Relaxed structures from a DFT study of P on C's site next to Sc on Si's site in SiC (P63mc); 4H polytype

They can include metastable forms, forms that only their symmetry keeps from distorting, and reference structures, such as a clean host or a free molecule. Many lattices were held, and may come from another functional. Learned potentials proposed many of the starting structures, and made any amorphous part.

A supercell with the defect (47 C, 1 P, 1 Sc and 47 Si atoms, charge +1, net moment 1 μB), relaxed in HSE06:
96
Lattice="9.2337 5.3311 0 -9.2337 5.3311 0 0 5.3311 10.0772" pbc="T T T"
Si 1.628 2.648 0.018
Si 0.017 5.423 0.022
Si -4.614 7.987 0.003
Si 1.53 8.005 0.003
P -1.524 2.676 1.749
C 1.6 2.665 1.894
C -6.153 5.328 1.886
C 3.075 5.328 1.883
C 6.129 5.282 1.889
C -3.107 5.381 1.894
C 0.027 5.388 1.903
C -4.615 7.995 1.893
C -1.54 8.002 1.893
C 1.537 7.995 1.893
C 4.564 7.997 1.881
C 0.025 10.613 1.893
Si -4.621 4.441 2.521
Si 1.55 4.447 2.525
Si 4.596 4.418 2.522
Si -6.116 7.095 2.526
Si -3.084 7.142 2.533
Si 3.051 7.099 2.516
Si 0.007 7.151 2.538
Si 1.563 9.749 2.52
Si -1.541 9.767 2.532
Si 0.18 1.675 2.574
Si -1.542 4.65 2.581
Si 5.983 7.009 2.559
C 1.544 4.439 4.409
C -1.537 4.474 4.439
C -6.15 7.1 4.411
C -3.071 7.118 4.437
C 0 7.119 4.437
C 3.082 7.098 4.403
C 6.138 7.102 4.42
C -4.62 9.769 4.414
C -1.537 9.773 4.435
C 1.548 9.769 4.412
C 4.616 9.769 4.408
C 0.029 12.434 4.429
Si -3.095 5.335 5.04
Si 0.019 5.335 5.04
Si 3.08 5.329 5.039
Si -7.676 7.999 5.046
Si -4.625 7.995 5.033
Si 1.559 7.992 5.02
Si 4.608 7.998 5.041
Si 7.697 8.001 5.01
Si -3.086 10.664 5.037
Si 0.011 10.666 5.028
Si 3.082 10.66 5.038
Si -1.537 8.001 5.077
C 0.028 5.312 6.907
C -4.644 7.988 6.905
C 1.582 7.986 6.896
C 4.617 7.997 6.918
C 6.129 10.645 6.905
C -6.154 10.662 6.927
C -3.086 10.691 6.906
C 0.011 10.7 6.898
C 3.079 10.663 6.925
C -1.538 13.33 6.907
C 1.545 13.331 6.922
C -1.526 8.002 7.037
Si -1.54 6.091 7.526
Si -3.187 8.949 7.534
Si 0.113 8.949 7.458
Si -1.543 11.559 7.545
Si 1.554 11.569 7.549
Si 1.544 6.217 7.552
Si -6.17 8.89 7.563
Si 3.102 8.892 7.552
Si 6.149 8.871 7.554
Si -4.629 11.564 7.56
Si 4.613 11.552 7.557
Si 0.006 14.201 7.554
C 0.357 9.098 9.337
C -1.554 5.953 9.369
Sc -1.476 8.022 9.4
C 6.132 8.844 9.447
C 3.12 8.898 9.445
C -3.301 9.005 9.376
C -1.549 11.546 9.447
C 1.563 11.576 9.443
C 4.617 11.553 9.449
C 0.006 14.176 9.449
C 1.521 6.223 9.45
C -6.201 8.887 9.452
C -4.65 11.576 9.451
Si 6.135 10.613 10.064
Si -6.162 10.657 10.072
Si -3.12 10.686 10.069
Si 3.087 10.667 10.071
Si -1.548 13.328 10.072
Si 4.574 13.338 10.063
Si -0.002 15.946 10.07

A supercell with the defect (47 C, 1 P, 1 Sc and 47 Si atoms, charge +1, net moment 1 μB), relaxed in PBEsol:
96
Lattice="9.2337 5.3311 0 -9.2337 5.3311 0 0 5.3311 10.0772" pbc="T T T"
Si 1.596 2.676 0.006
Si 6.11 5.278 0.001
Si 0.02 5.407 0.005
Si -4.623 7.989 0.007
Si 1.539 8.014 0.008
Si 0.017 10.619 0.007
P -1.528 2.665 1.717
C 1.598 2.67 1.89
C -6.154 5.332 1.886
C 3.076 5.331 1.883
C 6.128 5.281 1.894
C -3.106 5.382 1.892
C 0.029 5.387 1.895
C -4.614 7.996 1.895
C -1.54 8.004 1.892
C 1.539 7.999 1.894
C 4.565 8.001 1.883
C 0.025 10.613 1.898
Si -4.621 4.444 2.52
Si 1.548 4.448 2.522
Si 4.592 4.419 2.528
Si -6.121 7.1 2.526
Si -3.083 7.143 2.534
Si 0.007 7.149 2.535
Si 3.052 7.101 2.518
Si -1.541 9.767 2.536
Si 1.565 9.751 2.527
Si 0.177 1.683 2.575
Si -1.539 4.644 2.57
Si 5.983 7.013 2.566
C 1.547 4.439 4.407
C -1.537 4.47 4.431
C -6.149 7.101 4.411
C -3.07 7.119 4.436
C 0.001 7.119 4.433
C 3.082 7.099 4.404
C 6.138 7.102 4.425
C -4.619 9.77 4.417
C -1.536 9.773 4.437
C 1.547 9.771 4.415
C 4.613 9.769 4.406
C 0.029 12.436 4.431
Si -3.097 5.334 5.03
Si 0.022 5.334 5.031
Si 3.081 5.33 5.041
Si -7.675 8.001 5.047
Si -4.624 7.995 5.036
Si 1.557 7.994 5.024
Si 4.606 7.999 5.043
Si 7.698 8.001 5.01
Si -3.084 10.663 5.041
Si 0.011 10.666 5.033
Si 3.081 10.662 5.04
Si -1.534 8 5.081
C 0.033 5.308 6.9
C -4.641 7.989 6.909
C 1.581 7.987 6.897
C 4.616 7.996 6.919
C 6.121 10.64 6.898
C -6.153 10.663 6.929
C -3.082 10.688 6.91
C 0.008 10.703 6.9
C 3.077 10.663 6.927
C -1.538 13.332 6.906
C 1.548 13.333 6.923
C -1.523 7.992 7.035
Si -1.541 6.086 7.494
Si -3.177 8.944 7.542
Si 0.123 8.957 7.494
Si -1.541 11.561 7.549
Si 1.545 6.221 7.551
Si -6.166 8.892 7.565
Si 3.099 8.892 7.558
Si 6.149 8.87 7.551
Si -4.625 11.563 7.561
Si 1.551 11.569 7.556
Si 4.61 11.554 7.557
Si 0.007 14.201 7.55
C -1.562 5.886 9.35
C 0.295 9.083 9.35
C 1.521 6.232 9.45
Sc -1.467 7.966 9.378
C 6.133 8.845 9.444
C 3.12 8.9 9.449
C -3.273 9.001 9.388
C -1.546 11.558 9.447
C 1.562 11.594 9.446
C 4.615 11.559 9.45
C 0.007 14.182 9.446
C -6.19 8.897 9.454
C -4.642 11.577 9.452
Si -4.649 8.014 10.067
Si -6.16 10.667 10.074
Si -3.107 10.688 10.069
Si 3.079 10.672 10.071
Si -1.547 13.33 10.073

A supercell with the defect (47 C, 1 P, 1 Sc and 47 Si atoms, charge +1, net moment 1 μB), relaxed in RPBE:
96
Lattice="9.2337 5.3311 0 -9.2337 5.3311 0 0 5.3311 10.0772" pbc="T T T"
Si 1.6 2.675 0.006
Si 6.11 5.276 0
Si 0.021 5.409 0.005
Si -4.622 7.989 0.007
Si 1.54 8.013 0.007
Si 0.018 10.616 0.007
P -1.529 2.666 1.737
C 1.597 2.671 1.889
C -6.154 5.332 1.886
C 3.075 5.331 1.883
C 6.128 5.281 1.893
C -3.107 5.382 1.892
C 0.029 5.387 1.895
C -4.615 7.996 1.895
C -1.54 8.004 1.892
C 1.538 7.999 1.894
C 4.565 8.001 1.883
C 0.025 10.614 1.897
Si -4.621 4.444 2.52
Si 1.548 4.449 2.522
Si 4.592 4.419 2.527
Si -6.121 7.1 2.525
Si -3.083 7.143 2.534
Si 0.007 7.149 2.535
Si 3.052 7.101 2.517
Si -1.541 9.767 2.536
Si 1.565 9.751 2.526
Si 0.179 1.681 2.576
Si -1.54 4.647 2.572
Si 5.981 7.011 2.567
C 1.547 4.439 4.406
C -1.537 4.471 4.433
C -6.149 7.101 4.411
C -3.07 7.119 4.435
C 0.001 7.119 4.433
C 3.082 7.099 4.404
C 6.138 7.102 4.426
C -4.62 9.77 4.417
C -1.537 9.773 4.436
C 1.547 9.771 4.415
C 4.613 9.769 4.406
C 0.029 12.436 4.431
Si -3.097 5.335 5.03
Si 0.022 5.335 5.031
Si 3.08 5.33 5.04
Si -7.675 8.001 5.047
Si -4.624 7.996 5.035
Si 1.557 7.994 5.023
Si 4.606 7.998 5.043
Si 7.698 8.001 5.009
Si -3.084 10.662 5.041
Si 0.01 10.666 5.032
Si 3.081 10.662 5.04
Si -1.534 8 5.079
C 0.033 5.309 6.9
C -4.641 7.989 6.909
C 1.581 7.986 6.897
C 4.616 7.996 6.919
C 6.121 10.641 6.898
C -6.153 10.663 6.928
C -3.082 10.688 6.91
C 0.007 10.703 6.9
C 3.077 10.663 6.927
C -1.538 13.332 6.906
C 1.548 13.333 6.923
C -1.524 7.992 7.032
Si -1.541 6.088 7.493
Si -3.176 8.944 7.541
Si 0.121 8.956 7.491
Si -1.542 11.561 7.549
Si 1.545 6.221 7.551
Si -6.166 8.892 7.564
Si 3.099 8.892 7.557
Si 6.149 8.87 7.55
Si -4.625 11.563 7.561
Si 1.551 11.569 7.555
Si 4.61 11.554 7.556
Si 0.007 14.201 7.55
C -1.561 5.882 9.349
C 0.302 9.086 9.348
C 1.52 6.233 9.449
Sc -1.464 7.965 9.397
C 6.133 8.844 9.443
C 3.122 8.901 9.448
C -3.274 9.001 9.388
C -1.546 11.556 9.446
C 1.563 11.594 9.446
C 4.617 11.56 9.449
C 0.007 14.18 9.445
C -6.191 8.897 9.454
C -4.643 11.578 9.451
Si -4.649 8.015 10.066
Si -6.161 10.667 10.073
Si -3.108 10.687 10.068
Si 3.08 10.673 10.07
Si -1.547 13.328 10.073

A supercell with the defect (47 C, 1 P, 1 Sc and 47 Si atoms, charge +1, net moment 1 μB), relaxed in r2SCAN:
96
Lattice="9.2337 5.3311 0 -9.2337 5.3311 0 0 5.3311 10.0772" pbc="T T T"
Si 1.619 2.655 0.011
Si 0.018 5.415 0.015
Si -4.615 7.985 0.003
Si 1.529 8.009 0.006
P -1.526 2.673 1.748
C 1.6 2.667 1.89
C -6.154 5.329 1.887
C 3.076 5.329 1.883
C 6.13 5.282 1.89
C -3.107 5.38 1.894
C 0.029 5.387 1.899
C -4.614 7.995 1.893
C -1.54 8.001 1.892
C 1.538 7.996 1.894
C 4.565 7.998 1.883
C 0.025 10.614 1.893
Si -4.622 4.442 2.521
Si 1.551 4.447 2.523
Si 4.597 4.418 2.523
Si -6.118 7.098 2.526
Si -3.084 7.141 2.532
Si 0.008 7.148 2.536
Si 3.052 7.1 2.518
Si -1.541 9.765 2.532
Si 1.562 9.75 2.522
Si 0.179 1.678 2.572
Si -1.541 4.647 2.577
Si 5.984 7.01 2.562
C 1.545 4.439 4.408
C -1.536 4.475 4.437
C -6.149 7.1 4.411
C -3.071 7.119 4.437
C 0.001 7.119 4.435
C 3.082 7.098 4.404
C 6.137 7.102 4.422
C -4.62 9.768 4.414
C -1.537 9.774 4.434
C 1.548 9.77 4.412
C 4.616 9.769 4.408
C 0.03 12.435 4.428
Si -3.095 5.336 5.039
Si 0.02 5.336 5.039
Si 3.081 5.328 5.039
Si -7.675 8.001 5.046
Si -4.625 7.995 5.035
Si 1.558 7.993 5.021
Si 4.606 7.998 5.042
Si 7.698 8.002 5.01
Si -3.086 10.663 5.038
Si 0.011 10.666 5.029
Si 3.082 10.66 5.038
Si -1.536 8.002 5.077
C 0.028 5.311 6.906
C -4.644 7.989 6.906
C 1.582 7.987 6.896
C 4.617 7.997 6.918
C 6.128 10.645 6.905
C -6.155 10.662 6.927
C -3.086 10.69 6.907
C 0.011 10.702 6.898
C 3.078 10.663 6.925
C -1.538 13.331 6.907
C 1.545 13.333 6.922
C -1.525 8.001 7.036
Si -1.54 6.092 7.521
Si -3.184 8.947 7.535
Si 0.116 8.952 7.47
Si -1.544 11.559 7.544
Si 1.544 6.218 7.551
Si -6.17 8.891 7.563
Si 3.102 8.893 7.553
Si 6.149 8.871 7.554
Si -4.629 11.565 7.56
Si 1.554 11.57 7.55
Si 4.612 11.553 7.556
Si 0.006 14.202 7.554
C 0.342 9.093 9.338
C -1.557 5.941 9.365
C 1.521 6.224 9.449
Sc -1.472 8.013 9.406
C 6.132 8.843 9.446
C 3.123 8.898 9.446
C -3.299 9.003 9.377
C -1.548 11.547 9.446
C 1.563 11.581 9.444
C 4.618 11.554 9.449
C 0.005 14.178 9.448
C -6.2 8.887 9.453
C -4.648 11.573 9.451
Si 6.132 10.612 10.066
Si -6.163 10.658 10.074
Si -3.116 10.683 10.07
Si 3.088 10.668 10.071
Si -1.55 13.326 10.072
Si 4.575 13.338 10.066
Si 0.002 15.948 10.072
